Relaxed structures: Fm-3m NaI(100) on Cmce P(010)

3 cells of NaI(100) on 4 of P(010), with [011] along [001]; the film is strained by −0.6% and −2.9% in the plane and +1.0% along its normal. The learned potential PET-MAD placed the film on the substrate, for up to three pairs of terminations. DFT then relaxed up to 6 Å on each side of the interface, with the rest of the substrate held and the rest of the film rigid, and the same atoms of each slab alone.

The interface (18 I, 18 Na and 80 P atoms), relaxed in r2SCAN+rVV10:
116
Lattice="0 4.4837 0 -13.1486 0 0 0 0 56" pbc="T T F"
P -9.87 0.436 6.548
P -6.582 0.436 6.548
P -3.295 0.436 6.548
P -0.008 0.436 6.548
P -11.513 1.893 6.555
P -8.226 1.893 6.555
P -4.939 1.893 6.555
P -1.651 1.893 6.555
P -11.512 2.674 8.645
P -8.225 2.674 8.645
P -4.938 2.674 8.645
P -1.651 2.674 8.645
P -9.87 4.137 8.64
P -6.583 4.137 8.64
P -3.296 4.137 8.64
P -0.009 4.137 8.64
P -11.505 0.387 11.86
P -8.218 0.387 11.86
P -4.931 0.387 11.86
P -1.644 0.387 11.86
P -9.861 1.855 11.86
P -6.574 1.855 11.86
P -3.287 1.855 11.86
P 0 1.855 11.86
P -9.861 2.629 13.971
P -6.574 2.629 13.971
P -3.287 2.629 13.971
P 0 2.629 13.971
P -11.505 4.097 13.971
P -8.218 4.097 13.971
P -4.931 4.097 13.971
P -1.644 4.097 13.971
P -9.861 0.387 17.19
P -6.574 0.387 17.19
P -3.287 0.387 17.19
P 0 0.387 17.19
P -11.505 1.855 17.19
P -8.218 1.855 17.19
P -4.931 1.855 17.19
P -1.644 1.855 17.19
P -11.505 2.629 19.301
P -8.218 2.629 19.301
P -4.931 2.629 19.301
P -1.644 2.629 19.301
P -9.861 4.097 19.301
P -6.574 4.097 19.301
P -3.287 4.097 19.301
P 0 4.097 19.301
P -11.505 0.387 22.519
P -8.218 0.387 22.519
P -4.931 0.387 22.519
P -1.644 0.387 22.519
P -9.861 1.855 22.519
P -6.574 1.855 22.519
P -3.287 1.855 22.519
P 0 1.855 22.519
P -9.861 2.629 24.63
P -6.574 2.629 24.63
P -3.287 2.629 24.63
P 0 2.629 24.63
P -11.505 4.097 24.63
P -8.218 4.097 24.63
P -4.931 4.097 24.63
P -1.644 4.097 24.63
P -13.137 0.443 27.832
P -9.853 0.445 27.836
P -6.565 0.435 27.812
P -3.277 0.434 27.808
P -11.495 1.923 27.813
P -8.207 1.917 27.824
P -4.921 1.909 27.844
P -1.635 1.914 27.829
P -11.495 2.676 29.93
P -8.208 2.681 29.94
P -1.633 2.683 29.944
P -13.14 4.155 29.947
P -6.564 4.163 29.929
P -3.277 4.164 29.925
P -4.921 2.69 29.958
P -9.85 4.153 29.951
Na -9.419 1.213 33.403
Na -5.036 1.225 33.41
Na -0.653 1.215 33.401
I -11.61 3.462 33.463
I -7.228 3.46 33.465
I -2.844 3.459 33.465
I -9.418 1.218 36.635
I -5.035 1.219 36.637
I -0.652 1.219 36.634
Na -11.609 3.461 36.656
Na -7.227 3.461 36.656
Na -2.843 3.461 36.656
Na -9.417 1.22 39.865
Na -5.034 1.22 39.865
Na -0.651 1.22 39.865
I -11.608 3.462 39.865
I -7.225 3.462 39.865
I -2.842 3.462 39.865
I -9.417 1.22 43.088
I -5.034 1.22 43.088
I -0.651 1.22 43.088
Na -11.608 3.462 43.088
Na -7.225 3.462 43.088
Na -2.842 3.462 43.088
Na -9.408 1.223 46.336
Na -5.025 1.223 46.336
Na -0.642 1.223 46.336
I -11.605 3.462 46.265
I -7.222 3.462 46.265
I -2.84 3.462 46.265
Na -11.6 3.461 49.379
Na -7.217 3.461 49.379
Na -2.834 3.461 49.379
I -9.41 1.219 49.572
I -5.027 1.219 49.572
I -0.644 1.219 49.572

The strained slab of Fm-3m NaI(100) alone (18 I and 18 Na atoms), relaxed in r2SCAN+rVV10:
36
Lattice="0 4.4837 0 -13.1486 0 0 0 0 30.24" pbc="T T F"
I -11.604 3.462 7.037
I -7.218 3.468 7.026
I -2.829 3.466 7.03
Na -9.41 1.224 7.213
Na -5.027 1.227 7.214
Na -0.652 1.216 7.229
Na -7.224 3.462 10.247
Na -2.84 3.466 10.248
I -9.412 1.228 10.329
I -5.03 1.223 10.328
I -0.649 1.225 10.335
Na -11.603 3.46 10.252
Na -9.415 1.225 13.508
Na -5.032 1.225 13.508
Na -0.649 1.225 13.508
I -11.606 3.467 13.508
I -7.223 3.467 13.508
I -2.841 3.467 13.508
I -9.415 1.225 16.73
I -5.032 1.225 16.73
I -0.649 1.225 16.73
Na -11.606 3.467 16.73
Na -7.223 3.467 16.73
Na -2.841 3.467 16.73
I -11.603 3.467 19.907
I -7.22 3.467 19.907
I -2.837 3.467 19.907
Na -9.406 1.228 19.978
Na -5.023 1.228 19.978
Na -0.64 1.228 19.978
Na -11.598 3.466 23.021
Na -7.215 3.466 23.021
Na -2.832 3.466 23.021
I -9.408 1.224 23.214
I -5.025 1.224 23.214
I -0.642 1.224 23.214
